Relaxed structures from a DFT study of one Al atom on free-standing graphene with a divacancy whose 4 rim atoms are replaced by N

They can include metastable forms and reference structures, such as a clean host or a free molecule. Learned potentials proposed many of the starting structures, and made any amorphous part.

A slab (AlC66N4), relaxed in r2SCAN+rVV10:
71
Lattice="14.7285 0 0 -7.3642 12.7552 0 0 0 14" pbc="T T F"
C 6.75 0.345 6.992
C 9.239 0.329 6.98
C 11.738 0.271 6.966
C 4.265 0.369 6.994
N 1.824 0.458 6.982
C 9.259 1.743 6.987
C 11.767 1.702 6.977
N -0.499 1.799 6.987
C 1.886 1.833 7.005
C 4.315 1.787 7.012
C 6.777 1.758 7.003
C 10.507 2.429 6.986
C 12.992 2.442 6.988
C 0.661 2.54 7.008
C 3.1 2.517 7.022
C 5.546 2.473 7.018
C 8.018 2.455 7.001
C -1.797 3.868 7.003
C 0.646 3.933 7.026
C 3.091 3.922 7.041
C 5.546 3.89 7.031
C 8.01 3.871 7.009
C 10.477 3.853 6.996
C -0.593 4.62 7.019
C 1.867 4.628 7.042
C 4.321 4.605 7.044
C 6.775 4.584 7.022
C 9.24 4.572 7.003
C 11.692 4.577 7.001
C -3.06 6.008 7.004
C -0.615 6.029 7.023
C 1.844 6.035 7.043
C 4.304 6.011 7.041
C 6.761 5.995 7.018
C 9.223 5.996 7.001
C -1.849 6.738 7.011
C 0.612 6.738 7.032
C 3.07 6.723 7.04
C 5.53 6.698 7.024
C 7.989 6.704 7.003
C 10.434 6.725 6.998
C 0.599 8.149 7.018
C 3.053 8.129 7.02
C 5.506 8.105 7.003
C 7.967 8.113 6.988
C -4.318 8.156 6.99
C -1.866 8.161 7.004
C 1.828 8.844 7.011
C 4.283 8.812 7
C 6.727 8.8 6.983
C -3.103 8.88 6.991
C -0.636 8.863 7.005
C 9.171 8.865 6.98
C 4.274 10.217 6.978
C 6.713 10.194 6.966
C -5.618 10.292 6.971
C -3.133 10.304 6.984
C -0.644 10.278 6.994
C 1.828 10.261 6.992
C 3.059 10.947 6.978
C 5.488 10.901 6.963
N 7.873 10.934 6.961
C -4.393 11.032 6.976
C -1.885 10.99 6.987
C 0.597 10.976 6.989
N 5.549 12.276 6.956
C -1.865 12.404 6.99
C 0.624 12.389 6.985
C 3.109 12.365 6.971
C -4.365 12.463 6.982
Al -7.359 12.744 6.962

A slab (AlC66N4), relaxed in r2SCAN+rVV10:
71
Lattice="14.7285 0 0 -7.3642 12.7552 0 0 0 14" pbc="T T F"
Al -0.001 0 6.998
C 9.233 0.34 7.006
C 11.732 0.282 7.007
C 4.259 0.38 6.992
C 6.744 0.356 6.999
N 1.818 0.468 6.989
C 11.76 1.713 6.997
N -0.506 1.81 6.985
C 1.879 1.844 6.983
C 4.308 1.798 6.99
C 6.77 1.769 6.998
C 9.252 1.754 7.001
C 10.501 2.44 6.996
C 3.094 2.528 6.985
C 5.54 2.484 6.995
C 8.011 2.466 6.999
C 12.985 2.453 6.987
C 0.655 2.551 6.98
C -1.803 3.88 6.982
C 0.64 3.944 6.979
C 3.085 3.933 6.987
C 5.54 3.901 6.998
C 8.004 3.882 6.999
C 10.471 3.864 6.992
C -0.6 4.631 6.979
C 1.861 4.639 6.983
C 4.315 4.616 6.996
C 6.768 4.595 7.002
C 9.233 4.583 6.996
C 11.685 4.588 6.985
C -3.066 6.019 6.985
C -0.621 6.041 6.981
C 1.837 6.046 6.99
C 4.298 6.022 7.003
C 6.755 6.006 7.007
C 9.217 6.007 6.997
C -1.856 6.749 6.983
C 0.606 6.749 6.988
C 3.064 6.734 7.002
C 5.524 6.709 7.011
C 7.983 6.715 7.005
C 10.427 6.736 6.991
C 3.046 8.14 7.011
C 5.5 8.116 7.018
C 7.961 8.124 7.009
C -4.324 8.168 6.993
C -1.872 8.173 6.988
C 0.593 8.161 6.997
C 4.276 8.823 7.019
C 6.721 8.811 7.017
C -3.11 8.891 6.991
C -0.642 8.874 6.994
C 1.822 8.855 7.008
C 9.164 8.876 7.002
C 4.268 10.228 7.021
C 6.707 10.205 7.017
C -5.624 10.303 7.001
C -3.14 10.315 6.993
C -0.65 10.289 6.998
C 1.822 10.272 7.012
C 5.482 10.912 7.02
N 7.867 10.946 7.008
C -4.399 11.043 6.995
C -1.891 11.002 6.995
C 0.591 10.987 7.005
C 3.053 10.958 7.017
N 5.543 12.287 7.012
C -1.872 12.415 6.996
C 0.618 12.4 7.004
C 3.103 12.376 7.011
C -4.371 12.474 6.991

A slab (AlC66N4), relaxed in r2SCAN+rVV10:
71
Lattice="14.7285 0 0 -7.3642 12.7552 0 0 0 14" pbc="T T F"
Al -0.001 0.001 7.036
C 9.233 0.34 7.008
C 11.733 0.282 7.019
C 4.259 0.38 7.011
C 6.743 0.355 7.005
N 1.819 0.469 7.027
C 11.761 1.713 7.027
N -0.505 1.811 7.029
C 1.88 1.844 7.013
C 4.309 1.798 7.004
C 6.77 1.768 7.008
C 9.253 1.753 7.018
C 10.501 2.439 7.026
C 3.095 2.528 7
C 5.54 2.484 7.002
C 8.012 2.466 7.015
C 12.986 2.453 7.029
C 0.656 2.552 7.015
C -1.802 3.88 7.023
C 0.641 3.946 7
C 3.086 3.933 6.984
C 5.54 3.901 6.994
C 8.004 3.881 7.017
C 10.471 3.864 7.03
C -0.599 4.632 7.008
C 1.862 4.641 6.982
C 4.316 4.616 6.981
C 6.769 4.595 7.004
C 9.233 4.583 7.026
C 11.686 4.588 7.028
C -3.066 6.019 7.025
C -0.621 6.041 6.998
C 1.838 6.047 6.971
C 4.298 6.022 6.971
C 6.755 6.006 7
C 9.217 6.006 7.027
C -1.856 6.749 7.011
C 3.064 6.734 6.964
C 5.524 6.709 6.982
C 7.982 6.714 7.016
C 10.427 6.736 7.029
C 0.606 6.75 6.98
C 3.046 8.14 6.964
C 5.5 8.116 6.983
C 7.96 8.124 7.017
C -4.325 8.167 7.027
C -1.873 8.173 7.006
C 0.592 8.161 6.977
C 4.276 8.823 6.973
C 6.721 8.811 7.004
C -3.111 8.891 7.018
C -0.643 8.874 6.991
C 1.821 8.855 6.969
C 9.163 8.876 7.027
C 4.268 10.228 6.987
C 6.706 10.205 7.013
C -5.625 10.303 7.029
C -3.141 10.315 7.016
C -0.651 10.289 6.994
C 1.821 10.272 6.98
C 5.482 10.912 7.007
N 7.866 10.945 7.03
C -4.4 11.042 7.024
C -1.892 11.001 7.005
C 0.59 10.987 6.99
C 3.053 10.958 6.989
N 5.543 12.287 7.022
C -1.872 12.415 7.007
C 0.618 12.399 7.001
C 3.103 12.376 7.006
C -4.371 12.473 7.021

A slab (C66N4), relaxed in r2SCAN+rVV10:
70
Lattice="14.7285 0 0 -7.3642 12.7552 0 0 0 14" pbc="T T F"
C 6.791 10.255 6.843
N 7.937 10.914 6.821
C 5.502 10.999 6.843
N 5.5 12.321 6.819
C 11.718 0.265 6.92
C 5.523 8.125 6.939
C 7.972 8.124 6.932
C 4.292 8.836 6.94
C 6.748 8.831 6.911
C 9.185 8.844 6.943
C 4.291 10.25 6.913
C -5.613 10.271 6.919
C 3.066 10.956 6.936
C 3.084 12.367 6.947
C 6.757 0.344 7.012
C 9.224 0.331 6.98
C 9.249 1.742 6.99
C 11.747 1.713 7.001
C 6.775 1.76 7.016
C 10.508 2.428 7.002
C 5.547 2.476 7.035
C 8.014 2.456 7.002
C 5.542 3.884 7.018
C 8.004 3.874 6.999
C 10.473 3.862 7.013
C 4.308 4.596 7.021
C 6.774 4.584 6.997
C 9.238 4.575 6.998
C 11.682 4.589 7.022
C -3.063 6.014 7.008
C -0.613 6.032 7.031
C 1.843 6.019 7.02
C 4.301 6.012 6.994
C 6.764 6.001 6.974
C 9.22 5.996 6.983
C -1.846 6.738 7.012
C 0.61 6.732 7.017
C 3.073 6.721 6.994
C 5.531 6.714 6.968
C 7.987 6.701 6.961
C 10.437 6.72 6.988
C -4.309 8.144 6.976
C 0.6 8.149 6.997
C 3.066 8.137 6.969
C -1.864 8.159 6.999
C 1.832 8.849 6.976
C -3.099 8.871 6.987
C -0.63 8.859 6.999
C -3.134 10.305 7.001
C -0.64 10.278 7
C 1.827 10.258 6.965
C -4.373 11.02 7.001
C -1.875 10.991 7.014
C 0.599 10.973 6.987
C -1.85 12.402 7.025
C 0.617 12.389 6.993
C 4.29 0.366 7.057
C 4.308 1.777 7.064
C 3.083 2.484 7.083
C 12.987 2.463 7.081
C -1.811 3.889 7.054
C 0.626 3.902 7.081
C 3.082 3.898 7.051
C -0.598 4.61 7.061
C 1.851 4.608 7.051
C -4.344 12.469 7.082
N 1.874 0.413 7.18
C 1.871 1.734 7.154
N -0.563 1.819 7.181
C 0.583 2.478 7.154
